Relaxed structures from a DFT study of the fcc Cu(111) / AlNi-terminated Cmmm Ni5Al3(001) junction

They can include metastable forms and reference structures, such as a clean host or a free molecule. Learned potentials proposed many of the starting structures, and made any amorphous part.

One of the parted halves (70 Cu atoms), relaxed in r2SCAN with the first 28 atoms held:
70
Lattice="5.0038 0 0 1.5049 15.0385 0 0 0 33" pbc="T T F"
Cu 2.426 1.384 6.5
Cu 4.928 1.384 6.5
Cu 1.211 3.532 6.5
Cu 3.713 3.532 6.5
Cu 2.498 5.68 6.5
Cu 5 5.68 6.5
Cu 1.284 7.829 6.5
Cu 3.786 7.829 6.5
Cu 2.571 9.977 6.5
Cu 5.073 9.977 6.5
Cu 1.356 12.125 6.5
Cu 3.858 12.125 6.5
Cu 2.643 14.274 6.5
Cu 5.145 14.274 6.5
Cu 1.183 0.677 8.586
Cu 3.685 0.677 8.586
Cu 2.47 2.826 8.586
Cu 4.972 2.826 8.586
Cu 1.255 4.974 8.586
Cu 3.757 4.974 8.586
Cu 2.543 7.122 8.586
Cu 5.044 7.122 8.586
Cu 1.328 9.271 8.586
Cu 3.83 9.271 8.586
Cu 2.615 11.419 8.586
Cu 5.117 11.419 8.586
Cu 1.4 13.567 8.586
Cu 3.902 13.567 8.586
Cu 1.228 2.122 10.661
Cu 3.73 2.122 10.661
Cu 2.515 4.271 10.661
Cu 5.017 4.271 10.661
Cu 1.301 6.419 10.661
Cu 3.802 6.419 10.661
Cu 2.588 8.567 10.661
Cu 5.09 8.567 10.661
Cu 1.373 10.716 10.661
Cu 3.875 10.716 10.661
Cu 2.66 12.864 10.661
Cu 5.162 12.864 10.661
Cu 3.948 15.012 10.661
Cu 6.449 15.012 10.661
Cu 2.488 1.419 12.738
Cu 4.99 1.419 12.738
Cu 1.273 3.567 12.738
Cu 3.775 3.567 12.738
Cu 2.56 5.716 12.738
Cu 5.063 5.716 12.738
Cu 1.346 7.864 12.738
Cu 3.848 7.864 12.738
Cu 2.633 10.012 12.738
Cu 5.135 10.012 12.738
Cu 1.418 12.161 12.738
Cu 3.92 12.161 12.738
Cu 2.706 14.309 12.738
Cu 5.208 14.309 12.738
Cu 1.246 0.709 14.802
Cu 3.748 0.709 14.802
Cu 2.533 2.858 14.802
Cu 5.035 2.858 14.802
Cu 1.318 5.006 14.802
Cu 3.82 5.006 14.802
Cu 2.606 7.154 14.802
Cu 5.108 7.154 14.802
Cu 1.391 9.303 14.802
Cu 3.893 9.303 14.802
Cu 2.678 11.451 14.802
Cu 5.18 11.451 14.802
Cu 1.464 13.6 14.802
Cu 3.966 13.599 14.802

One of the parted halves (27 Al and 45 Ni atoms), relaxed in r2SCAN with the first 24 atoms held:
72
Lattice="5.0038 0 0 1.5049 15.0385 0 0 0 33" pbc="T T F"
Ni 2.255 0.526 24.107
Al 4.807 0.787 24.107
Al 2.244 3.005 24.107
Ni 4.796 3.266 24.107
Ni 2.757 5.539 24.107
Al 5.309 5.8 24.107
Al 2.746 8.018 24.107
Ni 5.298 8.279 24.107
Ni 3.258 10.552 24.107
Al 5.81 10.813 24.107
Al 3.248 13.031 24.107
Ni 5.8 13.292 24.107
Ni 1.024 1.896 25.941
Ni 3.526 1.896 25.941
Ni 1.275 4.403 25.941
Al 3.777 4.403 25.941
Ni 1.526 6.909 25.941
Ni 4.027 6.909 25.941
Ni 1.776 9.415 25.941
Al 4.278 9.415 25.941
Ni 2.027 11.922 25.941
Ni 4.529 11.922 25.941
Ni 2.278 14.428 25.941
Al 4.78 14.428 25.941
Al 4.77 0.75 16.738
Al 2.283 3.043 16.738
Al 5.269 5.761 16.738
Al 2.787 8.055 16.738
Al 5.769 10.775 16.738
Al 3.29 13.067 16.738
Ni 2.275 0.504 16.857
Ni 4.778 3.286 16.857
Ni 2.774 5.518 16.857
Ni 5.282 8.299 16.858
Ni 3.274 10.531 16.858
Ni 5.785 13.313 16.857
Ni 1.025 1.896 18.543
Ni 1.526 6.909 18.542
Ni 2.027 11.922 18.543
Ni 3.526 1.896 18.618
Ni 1.275 4.402 18.622
Al 3.777 4.402 18.634
Ni 4.028 6.909 18.618
Ni 1.777 9.415 18.622
Al 4.279 9.415 18.634
Ni 4.53 11.922 18.618
Ni 2.28 14.428 18.622
Al 4.782 14.428 18.635
Ni 2.253 0.531 20.443
Al 4.815 0.795 20.441
Al 2.238 2.997 20.441
Ni 4.8 3.261 20.443
Ni 2.754 5.543 20.443
Al 5.316 5.807 20.441
Al 2.74 8.01 20.44
Ni 5.302 8.274 20.443
Ni 3.256 10.556 20.442
Al 5.818 10.82 20.441
Al 3.241 13.023 20.441
Ni 5.804 13.287 20.443
Ni 1.024 1.896 22.277
Ni 3.526 1.896 22.277
Ni 1.275 4.402 22.276
Al 3.777 4.403 22.277
Ni 1.526 6.909 22.277
Ni 4.027 6.909 22.277
Ni 1.777 9.415 22.276
Al 4.278 9.415 22.277
Ni 2.028 11.921 22.277
Ni 4.53 11.922 22.277
Ni 2.279 14.428 22.276
Al 4.78 14.428 22.277
